Relaxed structures from a DFT study of Pt(PF3)2 adsorbed on Si-terminated PtSi(011) (axes b < a < c)

They can include metastable forms and reference structures, such as a clean host or a free molecule. Learned potentials proposed many of the starting structures, and made any amorphous part.

A slab (F6P2Pt49Si48), relaxed in rev-vdW-DF2 with the first 48 atoms held:
105
Lattice="13.2958 0 0 -5.9615 11.8844 0 0 0 25" pbc="T T F"
Si 6.135 1.099 6
Si 12.101 1.52 6
Si 1.321 4.07 6
Si 7.286 4.491 6
Si -3.494 7.041 6
Si 2.472 7.462 6
Si 4.988 10.012 6
Si -2.342 10.433 6
Pt 3.877 0.831 6.859
Pt 8.06 2.352 6.859
Pt -0.938 3.802 6.859
Pt 3.245 5.323 6.859
Pt 7.544 6.773 6.859
Pt -1.569 8.294 6.859
Pt 2.729 9.744 6.859
Pt 6.912 11.265 6.859
Pt 10.164 0.376 7.21
Pt 1.167 1.826 7.21
Pt 5.35 3.347 7.21
Pt 9.648 4.797 7.21
Pt 0.535 6.318 7.21
Pt 4.834 7.768 7.21
Pt -4.279 9.289 7.21
Pt 0.019 10.739 7.21
Si 7.906 0.108 8.069
Si 10.422 2.658 8.069
Si 3.091 3.079 8.069
Si 5.607 5.629 8.069
Si -1.723 6.051 8.069
Si 0.793 8.601 8.069
Si 6.758 9.022 8.069
Si -4.021 11.572 8.069
Si 4.608 0.151 9.099
Si 7.124 2.701 9.099
Si -0.206 3.122 9.099
Si 2.31 5.672 9.099
Si 8.275 6.093 9.099
Si -2.505 8.643 9.099
Si 3.461 9.065 9.099
Si 5.977 11.615 9.099
Pt 0.567 0.984 9.958
Pt 4.866 2.433 9.958
Pt 9.049 3.955 9.958
Pt 0.051 5.405 9.958
Pt 4.234 6.926 9.958
Pt 8.533 8.376 9.958
Pt -0.58 9.897 9.958
Pt 3.719 11.347 9.958
Pt 11.161 1.962 10.244
Pt 6.948 0.47 10.258
Pt 2.144 3.448 10.263
Pt 6.364 4.941 10.266
Pt -2.683 6.4 10.291
Pt 1.549 7.907 10.274
Pt 5.805 9.389 10.266
Pt -3.267 10.887 10.266
Si 2.843 1.304 11.122
Si 8.921 1.646 11.107
Si -1.937 4.261 11.083
Si 4.134 4.613 11.127
Si 6.506 7.246 11.12
Si -0.686 7.595 11.106
Si 1.697 10.215 11.123
Si 7.794 10.557 11.118
Si -0.421 1.228 12.281
Si 5.524 1.672 12.291
Si 8.049 4.223 12.299
Si 0.731 4.619 12.287
Si 3.238 7.17 12.29
Si 9.191 7.61 12.282
Si -1.568 10.179 12.283
Si 4.374 10.543 12.288
Pt 10.522 0.979 13.018
Pt 1.566 2.432 13.045
Pt 10.035 5.448 13.04
Pt 5.212 8.378 13.046
Pt -3.904 9.915 13.038
Pt 0.407 11.381 13.04
Pt 5.729 3.971 13.061
Pt 0.908 6.926 13.076
Pt 3.583 0.442 13.206
Pt 7.833 1.917 13.22
Pt -1.218 3.389 13.151
Pt 3.028 4.882 13.207
Pt 7.238 6.393 13.204
Pt -1.786 7.904 13.178
Pt 2.416 9.332 13.203
Pt 6.683 10.828 13.198
Si 9.762 3.084 14.114
Si -0.962 5.78 14.117
Si 1.298 0.181 14.163
Si 3.815 2.734 14.187
Si 4.965 6.126 14.181
Si 7.482 8.685 14.167
Si 0.143 9.136 14.185
Si 2.664 11.619 14.157
Pt 11.005 4.466 15.602
F 12.209 1.592 16.703
F -3.51 7.363 16.667
P -0.991 3.157 16.84
F 0.573 3.301 16.76
F 8.139 5.646 16.763
P 9.704 5.799 16.831
F -1.153 3.263 18.401
F 9.875 5.72 18.394

A slab (F6P2Pt49Si48), relaxed in rev-vdW-DF2 with the first 48 atoms held:
105
Lattice="13.2958 0 0 -5.9615 11.8844 0 0 0 25" pbc="T T F"
Si 6.135 1.099 6
Si 12.101 1.52 6
Si 1.321 4.07 6
Si 7.286 4.491 6
Si -3.494 7.041 6
Si 2.472 7.462 6
Si 4.988 10.012 6
Si -2.342 10.433 6
Pt 3.877 0.831 6.859
Pt 8.06 2.352 6.859
Pt -0.938 3.802 6.859
Pt 3.245 5.323 6.859
Pt 7.544 6.773 6.859
Pt -1.569 8.294 6.859
Pt 2.729 9.744 6.859
Pt 6.912 11.265 6.859
Pt 10.164 0.376 7.21
Pt 1.167 1.826 7.21
Pt 5.35 3.347 7.21
Pt 9.648 4.797 7.21
Pt 0.535 6.318 7.21
Pt 4.834 7.768 7.21
Pt -4.279 9.289 7.21
Pt 0.019 10.739 7.21
Si 7.906 0.108 8.069
Si 10.422 2.658 8.069
Si 3.091 3.079 8.069
Si 5.607 5.629 8.069
Si -1.723 6.051 8.069
Si 0.793 8.601 8.069
Si 6.758 9.022 8.069
Si -4.021 11.572 8.069
Si 4.608 0.151 9.099
Si 7.124 2.701 9.099
Si -0.206 3.122 9.099
Si 2.31 5.672 9.099
Si 8.275 6.093 9.099
Si -2.505 8.643 9.099
Si 3.461 9.065 9.099
Si 5.977 11.615 9.099
Pt 0.567 0.984 9.958
Pt 4.866 2.433 9.958
Pt 9.049 3.955 9.958
Pt 0.051 5.405 9.958
Pt 4.234 6.926 9.958
Pt 8.533 8.376 9.958
Pt -0.58 9.897 9.958
Pt 3.719 11.347 9.958
Pt 6.951 0.457 10.244
Pt 11.165 1.957 10.291
Pt 2.14 3.447 10.266
Pt 6.361 4.948 10.263
Pt -2.683 6.415 10.274
Pt 1.546 7.907 10.258
Pt 5.803 9.389 10.266
Pt -3.266 10.883 10.266
Si 2.848 1.301 11.118
Si 8.918 1.664 11.084
Si -1.958 4.278 11.106
Si 4.131 4.612 11.122
Si 6.51 7.249 11.127
Si -0.685 7.582 11.123
Si 1.712 10.197 11.106
Si 7.8 10.55 11.12
Si -0.413 1.228 12.282
Si 5.528 1.66 12.281
Si 8.041 4.209 12.287
Si 0.747 4.648 12.283
Si 3.259 7.173 12.291
Si 9.198 7.594 12.29
Si -1.593 10.122 12.287
Si 4.407 10.573 12.299
Pt 10.573 1.014 13.04
Pt 1.558 2.441 13.039
Pt 5.713 3.975 13.045
Pt 0.936 6.952 13.04
Pt -3.903 9.9 13.046
Pt 0.397 11.329 13.017
Pt 10.025 5.402 13.075
Pt 5.221 8.386 13.061
Pt 3.589 0.429 13.198
Pt 7.816 1.915 13.152
Pt -1.189 3.433 13.179
Pt 3.03 4.886 13.206
Pt 7.247 6.38 13.207
Pt -1.797 7.829 13.203
Pt 2.442 9.346 13.22
Pt 6.709 10.822 13.204
Si 9.84 3.217 14.118
Si 2.619 11.593 14.114
Si 1.315 0.183 14.167
Si 3.821 2.727 14.163
Si -0.953 5.71 14.185
Si 4.974 6.121 14.188
Si 7.491 8.67 14.181
Si 0.136 9.076 14.157
Pt 9.262 1.439 15.602
F 6.155 1.241 16.713
F 12.397 1.633 16.672
P 11.034 0.861 16.831
P 7.514 2.023 16.843
F 6.947 3.488 16.761
F 5.632 11.276 16.754
F 10.885 0.971 18.393
F 7.686 1.93 18.404

A slab (F6P2Pt49Si48), relaxed in rev-vdW-DF2 with the first 48 atoms held:
105
Lattice="13.2958 0 0 -5.9615 11.8844 0 0 0 25" pbc="T T F"
Si 6.135 1.099 6
Si 12.101 1.52 6
Si 1.321 4.07 6
Si 7.286 4.491 6
Si -3.494 7.041 6
Si 2.472 7.462 6
Si 4.988 10.012 6
Si -2.342 10.433 6
Pt 3.877 0.831 6.859
Pt 8.06 2.352 6.859
Pt -0.938 3.802 6.859
Pt 3.245 5.323 6.859
Pt 7.544 6.773 6.859
Pt -1.569 8.294 6.859
Pt 2.729 9.744 6.859
Pt 6.912 11.265 6.859
Pt 10.164 0.376 7.21
Pt 1.167 1.826 7.21
Pt 5.35 3.347 7.21
Pt 9.648 4.797 7.21
Pt 0.535 6.318 7.21
Pt 4.834 7.768 7.21
Pt -4.279 9.289 7.21
Pt 0.019 10.739 7.21
Si 7.906 0.108 8.069
Si 10.422 2.658 8.069
Si 3.091 3.079 8.069
Si 5.607 5.629 8.069
Si -1.723 6.051 8.069
Si 0.793 8.601 8.069
Si 6.758 9.022 8.069
Si -4.021 11.572 8.069
Si 4.608 0.151 9.099
Si 7.124 2.701 9.099
Si -0.206 3.122 9.099
Si 2.31 5.672 9.099
Si 8.275 6.093 9.099
Si -2.505 8.643 9.099
Si 3.461 9.065 9.099
Si 5.977 11.615 9.099
Pt 0.567 0.984 9.958
Pt 4.866 2.433 9.958
Pt 9.049 3.955 9.958
Pt 0.051 5.405 9.958
Pt 4.234 6.926 9.958
Pt 8.533 8.376 9.958
Pt -0.58 9.897 9.958
Pt 3.719 11.347 9.958
Pt 1.533 7.904 10.244
Pt 6.946 0.458 10.291
Pt 11.178 1.964 10.275
Pt 2.137 3.446 10.266
Pt 6.362 4.944 10.266
Pt -2.681 6.413 10.258
Pt 5.811 9.39 10.263
Pt -3.264 10.883 10.266
Si 2.839 1.303 11.12
Si 8.943 1.653 11.106
Si -1.971 4.273 11.123
Si 4.127 4.614 11.118
Si 6.51 7.246 11.122
Si -0.708 7.588 11.106
Si 1.73 10.203 11.083
Si 7.801 10.555 11.127
Si -0.429 1.228 12.291
Si 5.524 1.667 12.282
Si 8.061 4.237 12.283
Si 0.707 4.601 12.287
Si 3.246 7.17 12.281
Si 9.191 7.614 12.29
Si -1.58 10.166 12.299
Si 4.398 10.561 12.287
Pt 1.545 2.436 13.046
Pt 5.725 3.972 13.038
Pt 10.036 5.439 13.04
Pt 0.893 6.921 13.017
Pt 5.233 8.374 13.045
Pt 0.407 11.39 13.04
Pt 10.536 0.984 13.076
Pt -3.9 9.913 13.061
Pt 3.571 0.45 13.205
Pt 7.842 1.961 13.179
Pt -1.252 3.39 13.203
Pt 3.015 4.885 13.198
Pt 7.25 6.384 13.206
Pt -1.797 7.859 13.22
Pt 2.449 9.331 13.151
Pt 6.695 10.825 13.207
Si 0.132 9.027 14.113
Si 2.705 11.722 14.118
Si 1.297 0.184 14.181
Si 3.815 2.743 14.167
Si 9.772 3.193 14.185
Si -1.003 5.677 14.157
Si 4.965 6.123 14.163
Si 7.482 8.676 14.187
Pt 1.376 10.406 15.602
F 6.13 1.422 16.67
F 2.558 7.52 16.694
P 2.666 9.084 16.836
F 4.231 9.216 16.756
F -1.484 11.594 16.768
P 0.081 11.743 16.834
F 2.505 9.187 18.398
F 0.255 11.663 18.396

A slab (F6P2Pt49Si48), relaxed in rev-vdW-DF2 with the first 48 atoms held:
105
Lattice="13.2958 0 0 -5.9615 11.8844 0 0 0 25" pbc="T T F"
Si 6.135 1.099 6
Si 12.101 1.52 6
Si 1.321 4.07 6
Si 7.286 4.491 6
Si -3.494 7.041 6
Si 2.472 7.462 6
Si 4.988 10.012 6
Si -2.342 10.433 6
Pt 3.877 0.831 6.859
Pt 8.06 2.352 6.859
Pt -0.938 3.802 6.859
Pt 3.245 5.323 6.859
Pt 7.544 6.773 6.859
Pt -1.569 8.294 6.859
Pt 2.729 9.744 6.859
Pt 6.912 11.265 6.859
Pt 10.164 0.376 7.21
Pt 1.167 1.826 7.21
Pt 5.35 3.347 7.21
Pt 9.648 4.797 7.21
Pt 0.535 6.318 7.21
Pt 4.834 7.768 7.21
Pt -4.279 9.289 7.21
Pt 0.019 10.739 7.21
Si 7.906 0.108 8.069
Si 10.422 2.658 8.069
Si 3.091 3.079 8.069
Si 5.607 5.629 8.069
Si -1.723 6.051 8.069
Si 0.793 8.601 8.069
Si 6.758 9.022 8.069
Si -4.021 11.572 8.069
Si 4.608 0.151 9.099
Si 7.124 2.701 9.099
Si -0.206 3.122 9.099
Si 2.31 5.672 9.099
Si 8.275 6.093 9.099
Si -2.505 8.643 9.099
Si 3.461 9.065 9.099
Si 5.977 11.615 9.099
Pt 0.567 0.984 9.958
Pt 4.866 2.433 9.958
Pt 9.049 3.955 9.958
Pt 0.051 5.405 9.958
Pt 4.234 6.926 9.958
Pt 8.533 8.376 9.958
Pt -0.58 9.897 9.958
Pt 3.719 11.347 9.958
Pt 6.347 4.933 10.244
Pt 6.952 0.475 10.266
Pt 11.176 1.973 10.266
Pt 2.134 3.442 10.258
Pt -2.67 6.419 10.263
Pt 1.55 7.912 10.266
Pt 5.799 9.371 10.29
Pt -3.265 10.878 10.275
Si 2.844 1.302 11.123
Si 8.941 1.643 11.118
Si -1.971 4.275 11.122
Si 4.107 4.617 11.107
Si 6.544 7.232 11.083
Si -0.68 7.584 11.127
Si 1.691 10.217 11.12
Si 7.795 10.566 11.106
Si -0.421 1.266 12.283
Si 5.521 1.631 12.288
Si 8.06 4.199 12.282
Si 0.709 4.643 12.29
Si 3.234 7.195 12.298
Si 9.213 7.59 12.287
Si -1.576 10.141 12.29
Si 4.377 10.581 12.282
Pt 10.539 1.001 13.038
Pt 1.554 2.468 13.04
Pt 5.707 3.951 13.018
Pt 10.047 5.403 13.045
Pt 5.221 8.419 13.04
Pt 0.397 11.35 13.046
Pt 0.914 6.942 13.061
Pt -3.906 9.897 13.076
Pt 3.563 0.419 13.203
Pt 7.83 1.915 13.198
Pt -1.231 3.413 13.206
Pt 3.017 4.888 13.22
Pt 7.263 6.361 13.152
Pt -1.787 7.854 13.207
Pt 2.424 9.364 13.204
Pt 6.695 10.874 13.179
Si 4.946 6.057 14.113
Si 7.52 8.75 14.118
Si 1.29 0.222 14.185
Si 3.811 2.706 14.157
Si 9.78 3.152 14.163
Si -1 5.705 14.187
Si 0.15 9.098 14.181
Si 2.668 11.656 14.167
Pt 6.189 7.438 15.602
F 7.367 4.551 16.698
F 4.989 10.344 16.661
P 7.473 6.114 16.841
F 9.039 6.246 16.768
F 3.333 8.636 16.768
P 4.899 8.781 16.831
F 7.305 6.216 18.402
F 5.074 8.707 18.393
